Relaxed point defects in AgHg2AlS4 (I-42m)

Each is one defect in a periodic cell, named by the atoms that it adds and removes. Nearby atoms may have rearranged, and its site needn't be the most stable one. Unless it was free, the lattice is the bulk crystal's, which may come from another functional.

One interstitial H atom (Ag6Al6HHg12S24, charge +1), loosely relaxed in HSE06:
49
Lattice="2.9183 -8.7549 -5.5279 2.9183 8.7549 -5.5279 8.7549 -2.9183 5.5279" pbc="T T T"
Hg 8.729 0.015 -8.251
Hg 5.865 2.894 -8.264
Hg 5.802 -2.948 -8.232
S 7.197 -4.47 -6.74
S 4.525 -1.328 -6.746
S 10.325 -1.326 -6.746
S 7.177 1.332 -6.737
S 4.506 4.461 -6.74
Al 5.879 -5.8 -5.487
Ag 2.939 -2.91 -5.492
Ag 8.768 -2.912 -5.464
Al 5.849 0.001 -5.484
Al 11.686 -0.01 -5.507
Ag 8.756 2.912 -5.476
Al 5.821 5.836 -5.517
Ag 3.317 -8.355 -5.11
S 4.521 1.347 -4.254
S 7.161 -7.171 -4.225
S 4.509 -4.513 -4.231
S 10.329 -4.528 -4.215
S 12.976 -1.362 -4.221
S 7.155 -1.34 -4.225
S 10.347 1.298 -4.24
S 7.131 4.501 -4.246
S 4.483 7.138 -4.23
Hg 3 -0.013 -2.751
Hg 8.719 -5.841 -2.714
Hg 11.655 -2.971 -2.686
Hg 5.845 -2.94 -2.724
Hg 8.746 -0.033 -2.739
Hg 5.804 2.913 -2.705
S 9.878 4.049 -1.448
S 1.689 1.655 -1.296
S 10.082 -7.411 -1.206
S 7.416 -4.255 -1.204
S 4.247 -1.606 -1.226
S 10.08 -1.603 -1.236
S 7.393 1.548 -1.246
H 10.623 4.797 -0.582
Al 8.753 -2.921 0.023
Ag 5.81 -0.015 0.038
Ag 11.635 -0.028 0.03
Al 8.661 2.826 0.089
S 10.11 -4.211 1.291
S 7.475 -1.551 1.288
S 10.079 1.578 1.296
Hg 8.976 -5.983 2.632
Hg 5.676 -2.687 2.584
Hg 8.745 0.037 2.85

One interstitial H atom (Ag6Al6HHg12S24, atomic moments summing to 0.6 μB), loosely relaxed in HSE06:
49
Lattice="2.9183 -8.7549 -5.5279 2.9183 8.7549 -5.5279 8.7549 -2.9183 5.5279" pbc="T T T"
Hg 5.87 2.901 -8.258
Hg 5.816 -2.939 -8.229
Hg 8.738 0.021 -8.249
S 7.196 -4.474 -6.738
S 4.516 -1.336 -6.742
S 10.324 -1.333 -6.743
S 7.173 1.325 -6.734
S 4.497 4.458 -6.735
Al 5.878 -5.802 -5.492
Ag 2.933 -2.916 -5.479
Ag 8.764 -2.913 -5.461
Al 5.843 -0.006 -5.489
Al 11.681 -0.015 -5.51
Ag 8.751 2.909 -5.47
Al 5.816 5.829 -5.518
Ag 3.317 -8.356 -5.11
S 4.523 1.345 -4.262
S 7.135 4.504 -4.251
S 7.165 -7.166 -4.233
S 4.514 -4.513 -4.238
S 10.331 -4.525 -4.222
S 12.979 -1.363 -4.233
S 7.155 -1.336 -4.231
S 10.351 1.302 -4.247
S 4.482 7.14 -4.242
Hg 8.728 -5.838 -2.708
Hg 11.664 -2.957 -2.686
Hg 5.848 -2.929 -2.723
Hg 3.005 -0.006 -2.747
Hg 8.757 -0.026 -2.741
Hg 5.811 2.921 -2.711
S 9.869 4.044 -1.443
S 1.685 1.652 -1.295
S 10.079 -7.417 -1.203
S 7.41 -4.259 -1.201
S 4.241 -1.612 -1.222
S 10.073 -1.606 -1.235
S 7.387 1.541 -1.245
H 10.622 4.795 -0.578
Al 8.749 -2.924 0.019
Ag 5.805 -0.02 0.041
Ag 11.632 -0.034 0.035
Al 8.648 2.816 0.092
S 10.11 -4.206 1.284
S 7.477 -1.55 1.28
S 10.082 1.584 1.287
Hg 8.964 -5.959 2.648
Hg 5.702 -2.702 2.604
Hg 8.752 0.043 2.846

One interstitial H atom (Ag6Al6HHg12S24, charge -1), loosely relaxed in HSE06:
49
Lattice="2.9183 -8.7549 -5.5279 2.9183 8.7549 -5.5279 8.7549 -2.9183 5.5279" pbc="T T T"
Hg 5.785 -2.815 -8.13
S 7.185 1.344 -7.036
S 10.33 -1.324 -6.858
S 4.515 4.465 -6.853
S 7.181 -4.527 -6.809
S 4.671 -1.164 -6.627
Al 5.848 -5.834 -5.558
Ag 8.836 -2.998 -5.561
Ag 2.97 -2.798 -5.611
Ag 8.668 2.841 -5.618
Al 5.818 5.788 -5.56
Al 6.173 0.346 -5.219
S 7.196 -7.151 -4.311
S 4.493 -4.5 -4.342
S 7.189 -1.499 -4.28
S 12.917 -1.382 -4.315
S 10.306 1.284 -4.301
S 4.323 1.355 -4.284
S 7.131 4.472 -4.291
S 4.472 7.1 -4.322
S 10.397 -4.492 -4.204
H 7.147 1.343 -4.249
Hg 5.827 -8.808 -2.907
Hg 2.867 -5.867 -2.935
Hg 8.748 -5.827 -2.771
Hg 5.817 -2.99 -2.763
Hg 2.874 -0.057 -2.784
Hg 8.657 -0.059 -2.815
Hg 5.784 2.804 -2.805
Hg 11.608 2.836 -2.778
Hg 8.704 5.779 -2.795
Hg 11.748 -2.969 -2.573
S 10.089 -7.418 -1.251
S 4.229 -1.621 -1.274
S 10.059 4.214 -1.275
S 7.409 -4.276 -1.234
S 10.045 -1.589 -1.244
S 1.585 1.566 -1.25
S 7.428 1.577 -1.229
Al 8.728 -8.763 -0.037
Al 8.739 -2.927 0.006
Ag 5.843 -0.051 -0.019
Ag 11.577 0.088 -0.025
Al 8.743 2.91 0.031
Ag 11.641 5.812 -0.012
S 10.025 -4.292 1.261
S 7.425 -1.61 1.287
S 10.087 1.646 1.333
Hg 8.762 -0.007 2.775
